Relaxed crystal structures

Bi3ScSe6 (P21/m), relaxed in r2SCAN+rVV10:
{"group": "P2_1/m", "cell": {"a": 11.998, "b": 4.002, "c": 11.853, "beta": 106.01}, "sites": [["Bi", "2e", 0.018, 0.25, 0.3062], ["Bi", "2e", 0.4102, 0.25, 0.8518], ["Bi", "2e", 0.6626, 0.25, 0.5791], ["Sc", "2e", 0.8193, 0.25, 0.9659], ["Se", "2e", 0.0402, 0.25, 0.9043], ["Se", "2e", 0.2102, 0.25, 0.2216], ["Se", "2e", 0.3768, 0.25, 0.0726], ["Se", "2e", 0.4082, 0.25, 0.5886], ["Se", "2e", 0.7534, 0.25, 0.1869], ["Se", "2e", 0.8786, 0.25, 0.5279]]}

Sr2BiScO6 (P21/c), relaxed in r2SCAN+rVV10:
{"group": "P2_1/c", "cell": {"a": 5.768, "b": 5.807, "c": 9.998, "beta": 125.2}, "sites": [["Sr", "4e", 0.2573, 0.0331, 0.7502], ["Bi", "2a", 0, 0, 0], ["Sc", "2d", 0.5, 0, 0.5], ["O", "4e", 0.1752, 0.0182, 0.25], ["O", "4e", 0.2519, 0.7135, 0.0394], ["O", "4e", 0.326, 0.2137, 0.0395]]}

BiScSe2 (R-3m), relaxed in r2SCAN+rVV10:
{"group": "R-3m", "cell": {"a": 3.775, "c": 26.456}, "sites": [["Bi", "3a", 0, 0, 0], ["Sc", "3b", 0, 0, 0.5], ["Se", "6c", 0, 0, 0.1086]]}

Bi2ScS4Cl (C2/m), relaxed in r2SCAN+rVV10:
{"group": "C2/m", "cell": {"a": 12.344, "b": 3.854, "c": 8.545, "beta": 115.58}, "sites": [["Bi", "4i", 0.2078, 0, 0.7254], ["Sc", "2a", 0, 0, 0], ["S", "4i", 0.1586, 0, 0.3172], ["S", "4i", 0.3796, 0, 0.0564], ["Cl", "2d", 0, 0.5, 0.5]]}

BiScTeO6 (P-31c), relaxed in r2SCAN+rVV10:
{"group": "P-31c", "cell": {"a": 5.349, "c": 9.723}, "sites": [["Bi", "2b", 0, 0, 0], ["Sc", "2c", "1/3", "2/3", 0.25], ["Te", "2d", "2/3", "1/3", 0.25], ["O", "12i", 0.0242, 0.378, 0.6394]]}

Bi2ScSe4Cl (C2/m), relaxed in r2SCAN+rVV10:
{"group": "C2/m", "cell": {"a": 12.825, "b": 3.978, "c": 9.093, "beta": 117.04}, "sites": [["Bi", "4i", 0.2074, 0, 0.7298], ["Sc", "2a", 0, 0, 0], ["Se", "4i", 0.1599, 0, 0.3184], ["Se", "4i", 0.3809, 0, 0.0608], ["Cl", "2d", 0, 0.5, 0.5]]}
